Relaxed point defects in WN4Si2 (P63/mmc)

Each is one defect in a periodic cell, named by the atoms that it adds and removes. Nearby atoms may have rearranged, and its site needn't be the most stable one. Unless it was free, the lattice is the bulk crystal's, which may come from another functional.

One Si vacancy (N72Si35W18, charge -2), loosely relaxed in r2SCAN+rVV10:
125
Lattice="8.6512 0 0 4.3256 7.4922 0 0 0 20.2494" pbc="T T T"
N 8.647 1.786 1.401
N 5.868 6.599 1.4
N 11.426 6.599 1.4
N 5.755 1.665 1.548
N 4.318 4.154 1.546
N 2.886 1.668 1.552
N 10.105 4.148 1.56
N 7.186 4.15 1.555
N 8.644 6.679 1.562
Si 7.264 2.45 1.966
Si 4.321 2.496 2.017
Si 10.026 2.452 1.969
Si 8.643 4.99 1.982
Si 5.752 5.068 1.964
Si 11.531 5.069 1.962
Si 7.136 7.457 1.968
Si 10.154 7.454 1.963
N 2.874 0.011 3.796
N 5.773 0.01 3.793
N 1.444 2.488 3.796
N 4.325 2.5 3.797
N 7.204 2.492 3.79
N 2.892 4.998 3.792
N 5.758 4.997 3.789
N 8.647 4.994 3.784
N 8.648 0.002 3.904
W 2.888 1.672 5.034
W 5.771 1.672 5.031
W 8.651 1.656 5.023
W 4.33 4.167 5.03
W 7.208 4.166 5.023
W 10.11 4.161 5.02
W 5.754 6.67 5.022
W 8.655 6.683 5.018
W 11.558 6.676 5.021
N 2.884 0.001 6.297
N 5.765 0.003 6.297
N 8.653 0.004 6.34
N 4.326 2.5 6.304
N 7.207 2.502 6.301
N 10.092 2.502 6.298
N 5.767 4.996 6.3
N 8.65 4.997 6.285
N 11.535 4.996 6.297
Si 2.882 0.002 8.029
Si 5.768 0.002 8.029
Si 4.325 2.5 8.032
Si 7.209 2.5 8.031
Si 10.091 2.5 8.03
Si 5.766 4.998 8.031
Si 8.65 4.997 8.019
Si 11.534 4.998 8.029
Si 8.651 0.003 8.06
N 2.884 1.668 8.562
N 5.769 1.668 8.563
N 8.653 1.675 8.576
N 4.326 4.167 8.563
N 7.212 4.168 8.557
N 10.093 4.168 8.555
N 5.773 6.661 8.576
N 8.653 6.663 8.554
N 11.532 6.661 8.574
N 1.44 0.831 11.706
N 4.324 0.831 11.705
N 7.209 0.831 11.706
N 2.882 3.329 11.705
N 5.766 3.329 11.705
N 8.65 3.329 11.704
N 4.324 5.827 11.706
N 7.208 5.826 11.704
N 10.092 5.826 11.704
Si 0.001 0.001 12.212
Si 2.884 0.001 12.208
Si 5.768 0.001 12.208
Si 1.442 2.498 12.208
Si 4.326 2.498 12.208
Si 7.21 2.498 12.209
Si 2.885 4.996 12.208
Si 5.768 4.996 12.208
Si 8.652 4.996 12.206
N 8.652 4.996 13.949
N 0 0.001 13.957
N 2.883 0.001 13.953
N 5.769 0.001 13.953
N 1.442 2.497 13.953
N 4.326 2.498 13.952
N 7.21 2.497 13.953
N 2.885 4.996 13.953
N 5.767 4.996 13.953
W 1.439 0.831 15.225
W 4.324 0.831 15.22
W 7.208 0.831 15.225
W 2.882 3.329 15.22
W 5.765 3.329 15.22
W 8.65 3.329 15.218
W 4.324 5.827 15.225
W 7.207 5.826 15.218
W 10.092 5.826 15.218
N 0 0 16.496
N 2.886 0 16.482
N 5.765 0 16.482
N 4.326 2.498 16.481
N 7.209 2.5 16.482
N 10.094 2.5 16.482
N 5.769 4.994 16.482
N 8.651 4.995 16.472
N 11.533 4.994 16.482
Si 2.883 -0.001 18.247
Si 4.326 2.498 18.241
Si 7.212 2.497 18.247
Si 10.092 2.497 18.247
Si 5.768 4.997 18.247
Si 8.652 4.995 18.229
Si 11.535 4.997 18.248
Si 10.095 7.491 18.248
Si 0 0.001 18.28
N 1.446 0.835 18.713
N 4.324 0.832 18.717
N 7.202 0.835 18.713
N 2.883 3.328 18.717
N 5.765 3.328 18.717
N 8.65 3.335 18.703
N 4.324 5.819 18.713
N 7.213 5.823 18.704
N 10.087 5.823 18.704

One Si vacancy (N72Si35W18, charge -1, atomic moments summing to 0.7 μB), loosely relaxed in r2SCAN+rVV10:
125
Lattice="8.6512 0 0 4.3256 7.4922 0 0 0 20.2494" pbc="T T T"
N 8.635 1.77 1.423
N 5.855 6.589 1.416
N 11.377 6.567 1.386
N 2.88 1.665 1.56
N 5.755 1.672 1.556
N 4.324 4.148 1.555
N 7.185 4.149 1.564
N 10.098 4.157 1.556
N 8.648 6.666 1.552
Si 5.784 0.002 2.01
Si 10.024 2.445 1.983
Si 4.314 2.491 2.028
Si 7.257 2.46 1.986
Si 2.891 5.006 2.01
Si 5.758 5.047 1.989
Si 8.633 4.983 1.999
Si 7.132 7.465 1.986
N 2.878 0.01 3.799
N 5.774 0.015 3.799
N 1.446 2.492 3.799
N 4.327 2.501 3.802
N 7.203 2.494 3.799
N 2.898 4.997 3.799
N 5.758 4.995 3.798
N 8.65 4.996 3.791
N 0.006 0.009 3.915
W 2.892 1.674 5.039
W 5.77 1.678 5.041
W 8.652 1.661 5.034
W 4.335 4.164 5.041
W 7.211 4.168 5.031
W 10.11 4.161 5.028
W 5.757 6.67 5.032
W 8.655 6.684 5.028
W 11.568 6.682 5.028
N 0.004 0.007 6.343
N 2.887 0.003 6.297
N 5.769 0.005 6.295
N 4.326 2.501 6.308
N 7.208 2.504 6.304
N 10.095 2.505 6.299
N 2.886 4.999 6.295
N 5.77 4.997 6.303
N 8.652 4.999 6.288
Si 2.884 0.003 8.041
Si 5.771 0.004 8.038
Si 4.326 2.502 8.046
Si 7.211 2.502 8.045
Si 10.093 2.501 8.042
Si 5.769 5 8.044
Si 8.653 4.999 8.032
Si 11.537 5.001 8.038
Si 8.653 0.005 8.073
N 10.096 4.17 8.549
N 8.655 6.666 8.548
N 2.885 1.67 8.556
N 5.771 1.669 8.557
N 8.655 1.677 8.571
N 4.328 4.17 8.557
N 7.214 4.17 8.553
N 5.776 6.663 8.57
N 11.534 6.663 8.568
N 1.44 0.831 11.696
N 4.324 0.831 11.695
N 7.209 0.831 11.696
N 2.882 3.329 11.695
N 5.766 3.329 11.695
N 8.65 3.329 11.694
N 4.325 5.827 11.696
N 7.208 5.826 11.694
N 10.092 5.826 11.694
Si 0.001 0.001 12.206
Si 2.884 0.001 12.203
Si 5.768 0.001 12.203
Si 1.442 2.498 12.203
Si 4.326 2.498 12.203
Si 7.21 2.498 12.203
Si 2.885 4.996 12.203
Si 5.768 4.996 12.203
Si 8.652 4.996 12.201
N 0.001 0.001 13.95
N 2.883 0.001 13.946
N 5.769 0.002 13.946
N 1.442 2.497 13.946
N 4.326 2.498 13.946
N 7.21 2.497 13.947
N 2.885 4.996 13.946
N 5.767 4.996 13.947
N 8.652 4.995 13.944
W 1.44 0.831 15.217
W 4.324 0.831 15.212
W 7.209 0.831 15.216
W 2.882 3.329 15.212
W 5.766 3.329 15.213
W 8.65 3.329 15.212
W 4.325 5.827 15.216
W 7.208 5.826 15.212
W 10.092 5.826 15.21
N 0.001 0.001 16.485
N 2.887 0 16.474
N 5.766 0 16.473
N 1.443 2.5 16.475
N 4.326 2.498 16.474
N 7.209 2.5 16.476
N 5.769 4.994 16.476
N 8.653 4.996 16.467
N 11.534 4.994 16.473
Si 2.883 0 18.232
Si 5.769 0.001 18.229
Si 1.441 2.497 18.233
Si 4.327 2.498 18.228
Si 7.212 2.497 18.234
Si 2.885 4.996 18.229
Si 5.768 4.997 18.233
Si 8.652 4.996 18.219
Si 0.002 0.001 18.257
N 1.446 0.835 18.713
N 4.325 0.832 18.718
N 7.203 0.833 18.714
N 2.883 3.329 18.718
N 5.766 3.329 18.718
N 8.651 3.334 18.707
N 4.323 5.821 18.715
N 7.213 5.825 18.708
N 10.09 5.825 18.709

One interstitial W atom (N72Si36W19, charge +2, atomic moments summing to 1.8 μB), loosely relaxed in r2SCAN+rVV10:
127
Lattice="8.6512 0 0 4.3256 7.4922 0 0 0 20.2494" pbc="T T T"
W 0.005 0 -0.001
N 8.66 1.623 1.622
N 2.89 1.668 1.603
N 5.775 1.666 1.603
N 4.331 4.168 1.603
N 7.214 4.164 1.606
N 10.099 4.165 1.61
N 5.737 6.688 1.622
N 8.657 6.662 1.611
N 11.578 6.685 1.621
Si 2.906 0.015 2.144
Si 5.753 0.013 2.144
Si 1.466 2.507 2.144
Si 4.33 2.499 2.12
Si 7.194 2.507 2.142
Si 2.889 4.975 2.143
Si 5.769 4.975 2.142
Si 8.655 4.996 2.135
Si 0.004 0.002 2.359
N 4.33 2.499 3.864
N 7.226 2.491 3.874
N 10.084 2.489 3.875
N 5.772 5.011 3.874
N 8.656 4.996 3.874
N 11.539 5.012 3.875
N 7.198 7.487 3.875
N 10.111 7.485 3.875
N 0.004 0.001 3.994
W 2.893 1.669 5.14
W 5.773 1.667 5.14
W 4.331 4.166 5.14
W 7.219 4.168 5.142
W 10.096 4.165 5.142
W 8.655 6.661 5.142
W 8.657 1.683 5.179
W 5.786 6.655 5.179
W 11.531 6.657 5.179
N 0.005 0.002 6.433
N 2.897 0.003 6.409
N 5.762 0.002 6.409
N 1.452 2.506 6.409
N 4.331 2.5 6.395
N 7.207 2.507 6.409
N 2.883 4.988 6.409
N 5.776 4.986 6.409
N 8.656 4.997 6.402
Si 0.004 0.002 8.179
Si 2.89 0.002 8.164
Si 5.77 0.001 8.163
Si 1.447 2.501 8.164
Si 4.33 2.499 8.15
Si 7.212 2.501 8.164
Si 2.887 4.995 8.163
Si 5.773 4.994 8.164
Si 8.655 4.996 8.159
N 5.772 1.669 8.65
N 2.891 1.669 8.65
N 8.657 1.672 8.661
N 4.332 4.164 8.65
N 7.217 4.166 8.655
N 10.098 4.166 8.656
N 5.777 6.661 8.66
N 8.657 6.661 8.655
N 11.538 6.661 8.66
N 1.446 0.832 11.587
N 4.327 0.832 11.592
N 7.207 0.832 11.587
N 2.887 3.327 11.592
N 5.768 3.327 11.592
N 8.653 3.329 11.597
N 4.327 5.821 11.587
N 7.212 5.824 11.597
N 10.093 5.824 11.597
Si 0.003 -0.001 12.068
Si 2.889 0 12.084
Si 5.769 0 12.084
Si 1.446 2.499 12.084
Si 4.329 2.497 12.089
Si 7.212 2.499 12.084
Si 2.886 4.992 12.084
Si 5.772 4.993 12.084
Si 8.654 4.994 12.097
N 1.449 2.506 13.839
N 4.329 2.497 13.845
N 7.208 2.506 13.838
N 2.881 4.986 13.838
N 5.777 4.987 13.838
N 4.329 7.491 13.814
N 7.222 7.49 13.838
N 10.087 7.491 13.838
N 8.655 4.994 13.853
W 1.455 0.838 15.068
W 4.326 0.833 15.105
W 7.199 0.836 15.068
W 2.889 3.326 15.105
W 5.767 3.328 15.106
W 8.651 3.327 15.107
W 4.326 5.811 15.068
W 7.212 5.825 15.107
W 10.094 5.826 15.107
N 0.004 0 16.253
N 2.873 0.007 16.372
N 5.785 0.008 16.372
N 1.445 2.482 16.372
N 4.33 2.497 16.374
N 7.213 2.481 16.374
N 2.9 5.003 16.372
N 5.758 5.003 16.374
N 8.655 4.994 16.383
Si 0.003 -0.001 17.889
Si 4.329 2.497 18.112
Si 7.215 2.518 18.105
Si 10.096 2.519 18.104
Si 5.79 4.986 18.106
Si 8.654 4.994 18.126
Si 11.518 4.986 18.103
Si 7.231 7.48 18.104
Si 10.079 7.479 18.103
N 1.406 0.808 18.627
N 4.327 0.831 18.636
N 7.247 0.805 18.626
N 2.885 3.329 18.637
N 5.77 3.329 18.641
N 8.653 3.326 18.644
N 7.21 5.827 18.644
N 10.095 5.826 18.644
N 4.324 5.87 18.626

One interstitial W atom (N72Si36W19, charge +1, atomic moments summing to 0.9 μB), loosely relaxed in r2SCAN+rVV10:
127
Lattice="8.6512 0 0 4.3256 7.4922 0 0 0 20.2494" pbc="T T T"
W 0.006 0.001 -0.001
N 8.656 1.638 1.647
N 2.888 1.667 1.622
N 5.767 1.666 1.622
N 4.327 4.16 1.622
N 7.21 4.162 1.618
N 10.097 4.163 1.624
N 5.747 6.677 1.646
N 8.654 6.661 1.625
N 11.56 6.675 1.643
Si 2.898 0.009 2.15
Si 5.756 0.009 2.148
Si 1.457 2.504 2.149
Si 4.326 2.497 2.133
Si 7.196 2.501 2.145
Si 2.888 4.98 2.147
Si 5.765 4.98 2.145
Si 8.653 4.995 2.137
Si 12.971 7.487 2.332
N 4.327 2.497 3.88
N 7.221 2.492 3.885
N 10.086 2.49 3.888
N 5.77 5.006 3.885
N 8.653 4.995 3.882
N 11.536 5.005 3.888
N 7.201 7.488 3.888
N 10.103 7.487 3.889
N 0.001 -0.001 3.986
W 2.889 1.668 5.149
W 5.771 1.666 5.149
W 4.328 4.165 5.149
W 7.216 4.166 5.149
W 10.095 4.164 5.15
W 8.654 1.679 5.182
W 5.782 6.654 5.182
W 8.654 6.66 5.15
W 11.529 6.656 5.183
N 0.002 0 6.436
N 2.894 0.002 6.418
N 5.761 0.001 6.418
N 1.449 2.504 6.418
N 4.328 2.499 6.407
N 7.205 2.505 6.417
N 2.882 4.987 6.418
N 5.773 4.986 6.417
N 8.654 4.995 6.411
Si 0.002 0.001 8.178
Si 2.888 0 8.166
Si 5.768 0 8.166
Si 1.445 2.499 8.166
Si 4.328 2.498 8.156
Si 7.211 2.499 8.166
Si 2.885 4.994 8.166
Si 5.771 4.994 8.166
Si 8.654 4.995 8.161
N 2.889 1.668 8.659
N 5.771 1.668 8.659
N 8.655 1.67 8.667
N 4.33 4.163 8.659
N 7.215 4.165 8.663
N 10.096 4.165 8.663
N 5.774 6.66 8.667
N 8.656 6.66 8.663
N 11.537 6.661 8.667
N 1.447 0.833 11.58
N 4.328 0.833 11.584
N 7.21 0.833 11.58
N 2.888 3.328 11.584
N 5.769 3.328 11.584
N 8.654 3.33 11.588
N 4.329 5.823 11.58
N 7.214 5.826 11.588
N 10.095 5.825 11.588
Si 0.005 0.001 12.069
Si 2.89 0.001 12.081
Si 5.771 0.001 12.081
Si 1.448 2.499 12.081
Si 4.331 2.498 12.086
Si 7.214 2.499 12.081
Si 2.888 4.994 12.081
Si 5.773 4.994 12.081
Si 8.656 4.995 12.091
N 0.005 0.001 13.811
N 2.898 0 13.829
N 5.764 0 13.829
N 1.451 2.507 13.83
N 4.331 2.498 13.836
N 7.211 2.506 13.83
N 2.884 4.989 13.83
N 5.778 4.989 13.83
N 8.656 4.995 13.84
W 1.456 0.838 15.064
W 4.33 0.833 15.097
W 7.203 0.838 15.065
W 2.89 3.328 15.097
W 5.769 3.329 15.098
W 8.655 3.329 15.097
W 4.329 5.814 15.065
W 7.214 5.826 15.097
W 10.096 5.826 15.097
N 0.007 0.002 16.261
N 2.881 0.006 16.359
N 5.783 0.005 16.359
N 1.448 2.489 16.359
N 4.332 2.498 16.365
N 7.215 2.487 16.362
N 2.898 5.002 16.36
N 5.763 5.002 16.362
N 8.657 4.996 16.367
Si 0.014 0.006 17.916
Si 4.332 2.499 18.11
Si 7.22 2.513 18.103
Si 10.096 2.513 18.101
Si 5.788 4.992 18.103
Si 8.658 4.996 18.114
Si 11.527 4.989 18.098
Si 7.228 7.483 18.099
Si 10.086 7.484 18.098
N 1.425 0.818 18.603
N 4.33 0.831 18.622
N 7.237 0.816 18.602
N 2.887 3.33 18.624
N 5.775 3.331 18.629
N 8.657 3.333 18.626
N 7.217 5.826 18.626
N 10.097 5.826 18.626
N 4.328 5.856 18.601

Si in place of one N atom (N71Si37W18, charge -2, atomic moments summing to 0.7 μB), loosely relaxed in r2SCAN+rVV10:
126
Lattice="8.6512 0 0 4.3256 7.4922 0 0 0 20.2494" pbc="T T T"
Si 8.643 0.008 1.022
N 8.643 1.75 1.486
N 5.825 6.631 1.487
N 11.464 6.632 1.489
N 2.872 1.672 1.616
N 5.763 1.671 1.614
N 4.317 4.176 1.613
N 7.203 4.173 1.613
N 10.084 4.173 1.619
N 8.644 6.667 1.62
Si 2.872 0.001 2.121
Si 5.76 0.001 2.12
Si 4.316 2.505 2.122
Si 7.206 2.507 2.119
Si 10.077 2.507 2.12
Si 5.763 5.007 2.119
Si 8.641 5.002 2.13
Si 11.52 5.008 2.12
Si 8.645 0.01 3.559
N 4.316 2.505 3.861
N 7.198 2.53 3.863
N 10.083 2.526 3.864
N 5.779 4.989 3.863
N 8.642 5.003 3.877
N 11.507 4.994 3.863
N 7.217 7.489 3.865
N 10.068 7.488 3.864
W 2.881 1.677 5.131
W 5.757 1.675 5.131
W 4.317 4.169 5.132
W 7.202 4.172 5.142
W 10.091 4.172 5.142
W 8.646 6.675 5.142
W 8.643 1.723 5.163
W 5.8 6.644 5.164
W 11.491 6.648 5.168
N 2.906 0.037 6.416
N 5.728 0.038 6.418
N 8.643 0.009 6.405
N 1.474 2.518 6.415
N 4.316 2.505 6.396
N 7.156 2.516 6.415
N 2.886 4.961 6.418
N 5.745 4.959 6.416
N 8.644 5.004 6.411
Si 2.879 0.011 8.145
Si 5.753 0.011 8.146
Si 8.642 0.008 8.132
Si 4.316 2.505 8.138
Si 7.195 2.508 8.143
Si 10.089 2.508 8.144
Si 5.757 4.997 8.144
Si 8.642 5.003 8.149
Si 11.526 4.997 8.146
N 2.879 1.676 8.666
N 5.758 1.676 8.667
N 8.644 1.678 8.651
N 4.319 4.168 8.667
N 7.204 4.173 8.664
N 10.083 4.173 8.666
N 5.763 6.668 8.651
N 8.644 6.667 8.667
N 11.526 6.668 8.653
N 1.43 0.833 11.597
N 4.311 0.832 11.606
N 7.192 0.833 11.597
N 2.869 3.329 11.607
N 5.754 3.329 11.608
N 8.637 3.329 11.606
N 4.311 5.823 11.597
N 7.195 5.826 11.606
N 10.079 5.826 11.606
Si 2.871 0.001 12.117
Si 5.755 0.001 12.118
Si 8.639 0.001 12.096
Si 4.313 2.498 12.113
Si 7.198 2.498 12.117
Si 10.081 2.498 12.117
Si 5.755 4.996 12.117
Si 8.639 4.996 12.116
Si 11.523 4.996 12.117
N 8.638 0.001 13.829
N 5.755 0 13.853
N 4.312 2.498 13.851
N 7.2 2.499 13.853
N 10.078 2.499 13.853
N 5.757 4.998 13.853
N 8.639 4.996 13.855
N 11.521 4.997 13.853
N 7.196 7.491 13.853
W 1.406 0.82 15.119
W 4.31 0.835 15.115
W 7.215 0.819 15.119
W 2.871 3.327 15.115
W 5.751 3.328 15.116
W 8.636 3.328 15.119
W 7.194 5.827 15.119
W 10.079 5.827 15.119
W 4.311 5.851 15.119
N 8.639 0.001 16.334
N 2.866 0.001 16.379
N 5.758 0.002 16.379
N 4.313 2.499 16.379
N 7.197 2.495 16.379
N 10.078 2.495 16.38
N 5.752 4.998 16.379
N 8.639 4.996 16.386
N 11.524 4.998 16.379
Si 2.863 0.004 18.114
Si 5.762 0.003 18.113
Si 4.313 2.499 18.127
Si 7.199 2.49 18.115
Si 10.079 2.49 18.115
Si 5.748 5.002 18.115
Si 8.638 4.996 18.134
Si 11.528 5.002 18.113
N 4.311 0.829 18.615
N 2.866 3.331 18.616
N 5.757 3.332 18.619
N 8.637 3.325 18.631
N 7.191 5.829 18.631
N 10.082 5.829 18.63
N 1.473 0.858 18.67
N 7.15 0.858 18.667
N 4.311 5.775 18.666
Si 8.638 0.001 19.013
